Relaxed structures from a DFT study of interstitial H in amorphous In-Ga-Zn oxide (In:Ga:Zn = 4:1:1)

They can include metastable forms and reference structures, such as a clean host or a free molecule. Learned potentials proposed many of the starting structures, and made any amorphous part.

A periodic cell (Ga12HIn48O102Zn12, charge -1), relaxed in HSE06:
175
Lattice="13.1759 0 0 0 13.1759 0 0 0 13.1759" pbc="T T T"
In 7.982 10.355 0.027
O 1.518 6.724 0.248
In 10.735 12.546 0.152
O 2.651 1.462 0.373
O 3.94 11.295 0.35
O 6.383 8.855 0.475
O 9.146 5.776 0.643
In 7.592 7.149 0.566
O 0.986 9.381 0.566
O 5.123 0.686 0.781
O 11.797 1.179 0.768
O 11.894 10.983 0.842
O 8.996 8.817 0.94
O 12.088 4.84 0.964
O 3.668 8.702 0.955
O 1.23 12.509 0.99
O 12.101 7.383 1.099
In 10.976 9.099 1.105
O 6.532 11.429 1.11
O 7.973 1.258 1.166
O 0.94 3.051 1.272
O 9.208 11.849 1.328
Ga 0.457 10.947 1.477
O 4.338 3.322 1.577
In 3.251 12.841 1.591
O 3.64 6.235 1.81
In 5.08 9.956 1.842
In 6.063 2.173 1.972
Ga 2.613 2.627 1.985
In 2.156 7.79 2.066
In 12.217 3.035 2.186
Zn 7.379 12.729 2.199
Zn 9.052 2.099 2.54
Ga 12.325 6.082 2.467
In 8.893 5.141 2.618
O 7.254 6.473 2.629
O 10.256 3.528 2.816
O 7.488 3.418 2.865
O 3.049 1.144 3.14
In 4.292 4.963 3.137
O 0.72 6.822 3.174
O 10.924 9.595 3.187
O 0.893 10.613 3.246
In 9.758 11.309 3.244
O 4.047 11.521 3.178
O 10.639 6.352 3.375
H 2.953 8.802 3.401
O 2.497 3.814 3.497
O 6.301 0.715 3.555
O 9.423 0.612 3.7
O 12.669 4.576 3.73
O 5.68 8.904 3.668
O 12.408 1.75 3.773
O 7.852 11.534 3.925
Ga 6.975 7.587 4.029
O 11.405 12.043 4.203
Zn 2.562 10.666 4.327
Ga 11.125 0.637 4.45
In 1.394 5.404 4.526
In 10.261 8.065 4.486
O 8.333 8.762 4.46
Zn 10.811 4.607 4.617
O 5.239 4.102 4.676
In 12.607 10.414 4.676
In 4.618 12.993 4.679
O 3.527 6.247 4.84
Zn 4.072 8.244 4.786
In 2.574 2.243 4.933
In 7.179 3.545 4.939
O 8.831 4.895 4.891
In 7.864 0.207 5.139
O 12.125 8.494 5.326
In 6.903 10.244 5.261
In 12.813 2.657 5.675
O 6.667 6.866 5.748
O 2.638 9.243 5.723
O 1.054 1.119 5.776
O 3.092 11.941 5.838
O 4.258 1.565 5.866
O 1.424 3.758 5.916
O 6.202 12.265 5.948
O 11.092 1.544 6.049
O 7.802 2.015 6.112
O 5.274 9.474 6.27
O 11.726 4.374 6.355
In 4.803 5.266 6.42
O 0.968 6.316 6.422
O 10.008 7.201 6.526
O 0.031 11.227 6.469
O 9.198 12.636 6.564
In 8.346 5.766 6.761
In 12.243 7.151 6.845
O 6.701 4.41 6.974
In 1.457 12.74 6.987
In 2.127 7.87 7.134
Zn 3.807 10.493 7.138
O 7.881 9.682 7.226
O 10.403 10.009 7.32
O 4.35 7.014 7.477
In 6.22 8.124 7.53
Zn 1.668 4.684 7.596
Ga 4.079 2.004 7.665
Ga 9.339 8.531 7.7
In 10.438 0.776 7.8
O 3.738 3.859 7.751
Zn 12.245 10.217 7.779
Ga 9.034 11.273 7.764
Zn 6.043 12.717 7.833
In 7.514 2.784 8.051
O 9.288 4.381 8.085
Ga 11.143 4.483 8.082
O 0.164 8.487 8.183
O 2.809 0.914 8.379
O 5.789 1.468 8.36
O 7.979 7.11 8.403
O 12.427 0.924 8.578
O 11.929 6.08 8.566
O 2.903 9.179 8.569
O 4.615 11.639 8.664
O 1.26 11.886 8.867
O 7.579 11.878 8.935
O 2.099 6.316 9.021
O 10.291 12.155 9.018
O 9.001 1.599 9.094
O 1.304 3.781 9.28
O 11.376 3.361 9.503
In 3.872 7.515 9.531
O 9.862 8.449 9.515
O 5.728 8.732 9.495
Zn 6.079 10.691 9.603
In 1.265 9.899 9.68
In 0.224 6.769 9.847
In 0.038 2.36 9.935
O 12.348 10.546 9.898
In 3.034 12.633 9.889
In 3.157 4.364 9.999
In 12.514 12.595 9.981
O 7.318 3.559 10.079
In 9.409 3.661 10.233
O 4.721 5.711 10.166
Ga 8.775 7.085 10.162
Zn 5.845 1.474 10.308
In 8.906 12.902 10.402
O 4.615 3.015 10.78
In 10.685 9.772 10.831
O 9.694 5.674 10.894
O 0.768 0.568 11.028
O 2.464 10.95 11.024
O 0.907 8.345 11.055
O 4.471 0.316 11.193
In 6.066 4.61 11.339
O 10.913 0.247 11.437
O 7.303 0.587 11.488
O 6.397 10.656 11.543
O 7.865 7.776 11.565
O 3.838 8.086 11.568
In 5.913 8.476 11.631
O 12.728 6.057 11.711
O 9.428 11.138 11.785
O 12.944 2.912 11.973
O 9.412 2.767 12.133
O 2.714 4.608 12.115
O 11.389 8.443 12.212
Zn 11.182 2.123 12.297
Ga 7.844 1.969 12.639
In 4.304 2.214 12.646
In 2.793 9.757 12.602
In 5.535 12.292 12.557
In 10.85 6.098 12.698
O 5.851 6.187 12.689
Ga 0.137 7.851 12.722
O 6.376 3.054 12.87
In 0.734 4.664 12.915
In 3.686 6.383 12.933
In 0.651 1.123 13.072

A periodic cell (Ga12HIn48O102Zn12, charge -1), relaxed in r2SCAN:
175
Lattice="13.1759 0 0 0 13.1759 0 0 0 13.1759" pbc="T T T"
In 10.73 12.515 0.144
O 1.579 6.659 0.156
O 4.055 11.39 0.228
O 2.652 1.49 0.318
O 0.928 9.344 0.393
In 7.606 7.191 0.515
O 6.259 8.873 0.505
O 9.162 5.792 0.639
O 5.116 0.777 0.761
O 11.795 1.156 0.799
O 11.895 10.951 0.866
O 1.276 12.44 0.883
O 12.076 4.821 0.991
O 6.614 11.542 1.032
O 12.155 7.402 1.088
In 10.939 9.079 1.087
O 8.024 1.274 1.169
O 8.928 8.872 1.174
O 0.883 2.992 1.274
Ga 0.491 10.883 1.399
O 9.245 11.856 1.38
In 3.295 12.896 1.497
O 4.282 3.38 1.58
O 3.282 9.316 1.625
O 3.836 6.411 1.659
In 5.172 10.163 1.842
In 6.079 2.24 1.926
Ga 2.576 2.609 1.958
In 2.155 7.702 1.966
In 12.207 3.021 2.246
Zn 7.462 12.76 2.194
Zn 9.091 2.093 2.539
Ga 12.33 6.087 2.461
O 7.252 6.521 2.498
In 8.889 5.176 2.608
O 7.546 3.445 2.837
O 10.261 3.534 2.916
O 2.985 1.14 3.11
In 4.165 4.996 3.055
O 0.775 6.803 3.124
O 4.083 11.672 3.139
O 10.969 9.612 3.225
O 0.951 10.553 3.159
O 10.637 6.369 3.336
In 9.826 11.374 3.3
O 2.407 3.792 3.475
O 6.352 0.753 3.558
O 5.874 9.302 3.621
O 9.509 0.594 3.697
Ga 6.98 7.848 3.676
O 12.642 4.626 3.768
O 12.484 1.765 3.856
O 7.907 11.53 3.994
Zn 2.734 10.589 4.116
O 11.471 12.036 4.405
Ga 11.178 0.657 4.511
O 5.325 4.199 4.541
In 10.291 8.053 4.487
Zn 10.759 4.622 4.644
In 1.346 5.405 4.582
H 5.951 5.956 4.611
O 8.331 8.648 4.635
In 12.642 10.319 4.559
In 4.656 13.014 4.682
In 2.452 2.177 4.89
In 7.236 3.559 4.912
O 3.404 6.003 4.887
O 8.788 5.025 4.953
O 6.06 6.846 4.998
O 2.687 8.859 4.973
In 7.88 0.196 5.135
O 12.25 8.367 5.301
In 6.883 10.226 5.349
Zn 4.27 7.838 5.463
O 1.007 0.997 5.833
O 4.18 1.571 5.848
In 12.811 2.649 5.813
O 3.196 11.735 5.853
O 1.4 3.739 5.995
O 6.192 12.252 5.998
O 11.031 1.651 6.075
O 7.853 2.021 6.083
O 11.714 4.488 6.385
In 4.629 5.002 6.443
O 0.989 6.454 6.42
O 0.426 10.666 6.419
O 10.042 7.207 6.536
O 5.347 9.274 6.466
In 1.458 8.608 6.591
O 9.222 12.695 6.588
In 12.158 6.907 6.811
O 6.634 4.39 6.913
In 8.214 5.888 6.884
In 1.589 12.593 6.976
O 10.451 10.09 7.219
O 7.923 9.796 7.288
Zn 4.035 10.497 7.269
O 4.548 6.838 7.46
Ga 9.382 8.63 7.548
Zn 1.599 4.84 7.606
Ga 4.025 1.919 7.68
In 10.419 0.816 7.839
O 3.676 3.755 7.845
In 6.43 7.844 7.812
Zn 12.232 10.159 7.797
Ga 9.022 11.333 7.782
Zn 6.042 12.739 7.889
In 7.503 2.764 8.007
O 9.191 4.394 8.089
Ga 11.046 4.437 8.104
O 13.163 8.417 8.176
O 2.727 9.18 8.245
O 5.756 1.468 8.326
O 2.757 0.805 8.354
O 12.412 0.844 8.544
O 11.795 6.021 8.647
O 4.598 11.676 8.741
O 1.137 11.817 8.847
O 7.556 11.926 8.968
O 10.274 12.128 9.047
O 8.961 1.568 9.115
O 2.035 6.174 9.077
O 1.18 3.727 9.203
In 3.673 7.551 9.318
O 9.572 8.341 9.388
O 11.279 3.238 9.453
O 5.546 8.768 9.504
O 7.16 6.309 9.593
Zn 6.066 10.713 9.631
In 1.228 9.858 9.689
In 0.157 6.705 9.804
In 13.155 2.281 9.907
O 12.253 10.44 9.904
In 3 4.306 10.023
In 12.446 12.513 9.983
In 2.917 12.689 10.018
O 7.255 3.34 10.084
Zn 5.873 1.639 10.302
In 9.344 3.647 10.26
Ga 8.634 7.023 10.381
In 8.885 12.905 10.439
O 4.293 5.894 10.486
O 4.657 3.188 10.688
In 10.517 9.64 10.76
In 6.143 4.914 10.899
O 0.82 0.489 10.981
O 9.7 5.637 10.97
O 0.878 8.261 10.968
O 2.449 10.904 11.006
O 4.457 0.464 11.151
O 10.937 0.253 11.431
O 7.288 0.594 11.536
O 6.413 10.68 11.531
In 5.886 8.461 11.605
O 12.743 6.004 11.72
O 3.775 8.215 11.741
O 8.056 8.162 11.732
O 9.452 11.128 11.804
O 12.913 2.848 11.945
O 9.402 2.77 12.158
O 2.694 4.326 12.219
O 11.279 8.352 12.175
Zn 11.152 2.11 12.341
O 5.965 6.309 12.5
In 5.638 12.446 12.473
In 4.279 2.433 12.608
Ga 7.801 2.028 12.659
In 10.865 6.071 12.706
In 3.718 6.244 12.699
Ga 0.15 7.801 12.658
In 2.841 9.837 12.718
O 6.358 3.115 12.92
In 0.7 4.585 12.925
In 0.647 1.085 13.049
In 7.962 10.297 13.156

A periodic cell (Ga12HIn48O102Zn12, charge -1), relaxed in HSE06:
175
Lattice="13.1759 0 0 0 13.1759 0 0 0 13.1759" pbc="T T T"
O 1.576 6.69 0.155
O 4.048 11.381 0.242
In 10.737 12.521 0.167
O 2.648 1.502 0.306
O 0.938 9.395 0.349
In 7.601 7.187 0.502
O 6.25 8.857 0.494
O 9.179 5.816 0.636
O 5.107 0.755 0.768
O 11.797 1.157 0.802
O 11.894 10.955 0.872
O 1.272 12.462 0.898
O 12.094 4.859 0.998
O 6.625 11.522 1.014
O 12.166 7.446 1.099
O 8.93 8.879 1.13
In 10.93 9.096 1.09
O 8.031 1.269 1.179
O 0.879 3 1.272
Ga 0.495 10.896 1.391
O 9.263 11.867 1.395
In 3.286 12.895 1.497
O 4.287 3.346 1.607
O 3.294 9.281 1.614
O 3.824 6.353 1.656
In 5.17 10.156 1.831
In 6.094 2.223 1.925
Ga 2.568 2.598 1.955
In 2.185 7.667 1.96
Zn 7.471 12.742 2.183
In 12.227 3.061 2.268
Ga 12.339 6.123 2.462
O 7.292 6.539 2.486
Zn 9.094 2.098 2.554
In 8.903 5.183 2.594
O 7.553 3.445 2.841
O 10.269 3.553 2.894
O 2.939 1.127 3.098
In 4.143 4.96 3.069
O 0.802 6.802 3.124
O 4.075 11.674 3.136
O 10.948 9.619 3.23
O 0.941 10.555 3.154
O 10.64 6.387 3.336
In 9.836 11.387 3.303
O 6.351 0.733 3.549
O 2.394 3.77 3.483
O 5.914 9.33 3.595
O 9.515 0.609 3.718
Ga 6.981 7.852 3.666
O 12.642 4.66 3.762
O 12.47 1.803 3.88
O 7.936 11.533 4.016
Zn 2.723 10.589 4.119
O 11.481 12.043 4.391
Ga 11.186 0.661 4.515
O 5.354 4.236 4.54
In 10.284 8.058 4.489
In 12.638 10.323 4.549
Zn 10.768 4.636 4.641
In 1.336 5.398 4.592
H 5.921 5.957 4.592
O 8.329 8.633 4.642
In 4.666 12.998 4.677
In 2.42 2.151 4.878
In 7.252 3.582 4.909
O 3.388 5.963 4.897
O 8.793 5.037 4.956
O 6.025 6.857 4.95
O 2.698 8.868 5.012
In 7.881 0.201 5.134
O 12.228 8.39 5.299
In 6.904 10.221 5.344
Zn 4.264 7.816 5.472
O 4.154 1.554 5.819
O 1.001 0.985 5.853
In 12.806 2.629 5.853
O 3.2 11.731 5.853
O 1.382 3.726 5.992
O 6.195 12.248 5.986
O 11.052 1.607 6.1
O 7.824 2.028 6.069
O 11.702 4.449 6.391
In 4.637 4.984 6.441
O 0.968 6.463 6.412
O 0.43 10.669 6.403
O 5.372 9.265 6.455
O 10.054 7.225 6.55
In 1.453 8.614 6.599
O 9.197 12.707 6.607
In 12.158 6.946 6.82
O 6.644 4.393 6.91
In 8.219 5.894 6.885
In 1.608 12.583 6.973
Zn 4.045 10.475 7.243
O 7.937 9.803 7.284
O 10.453 10.102 7.256
O 4.549 6.826 7.438
Zn 1.581 4.821 7.612
Ga 9.387 8.64 7.564
Ga 4.038 1.908 7.653
O 3.693 3.738 7.831
In 6.429 7.834 7.791
Zn 12.244 10.186 7.795
Ga 9.022 11.339 7.79
In 10.405 0.81 7.855
Zn 6.067 12.733 7.885
In 7.506 2.768 7.999
O 9.189 4.414 8.095
Ga 11.04 4.452 8.107
O 13.162 8.435 8.17
O 2.806 0.761 8.334
O 5.763 1.467 8.318
O 2.72 9.162 8.253
O 12.377 0.868 8.591
O 11.835 6.019 8.63
O 4.628 11.644 8.721
O 1.152 11.823 8.845
O 7.563 11.916 8.981
O 8.951 1.582 9.107
O 2.016 6.156 9.081
O 10.266 12.145 9.057
O 1.214 3.666 9.2
In 3.671 7.523 9.282
O 9.573 8.351 9.405
O 11.266 3.277 9.474
O 5.544 8.733 9.494
O 7.167 6.302 9.601
Zn 6.089 10.679 9.625
In 1.236 9.876 9.695
In 0.159 6.723 9.811
In 13.123 2.303 9.941
O 12.259 10.47 9.911
In 2.992 4.291 10.037
In 12.441 12.533 10.003
In 3.006 12.634 9.964
O 7.243 3.354 10.075
Zn 5.876 1.65 10.3
In 9.329 3.666 10.264
Ga 8.632 7.025 10.383
In 8.886 12.9 10.45
O 4.281 5.886 10.455
O 4.646 3.188 10.729
In 10.538 9.648 10.76
In 6.127 4.931 10.864
O 0.74 0.511 11.015
O 9.706 5.649 10.975
O 0.855 8.284 10.955
O 2.49 10.897 10.988
O 4.48 0.436 11.139
O 10.891 0.238 11.46
O 7.297 0.582 11.54
O 6.384 10.661 11.532
In 5.868 8.439 11.6
O 12.744 6.03 11.724
O 8.02 8.143 11.729
O 3.773 8.199 11.754
O 9.435 11.099 11.791
O 12.89 2.879 11.963
O 9.386 2.772 12.146
O 2.664 4.372 12.21
O 11.28 8.365 12.18
Zn 11.135 2.106 12.356
O 5.948 6.286 12.488
In 5.632 12.43 12.479
In 4.301 2.402 12.629
Ga 7.807 2.008 12.666
In 10.873 6.097 12.703
In 3.712 6.238 12.695
Ga 0.154 7.833 12.663
In 2.855 9.831 12.711
In 0.687 4.605 12.926
O 6.354 3.067 12.954
In 0.637 1.102 13.06
In 7.944 10.273 13.123
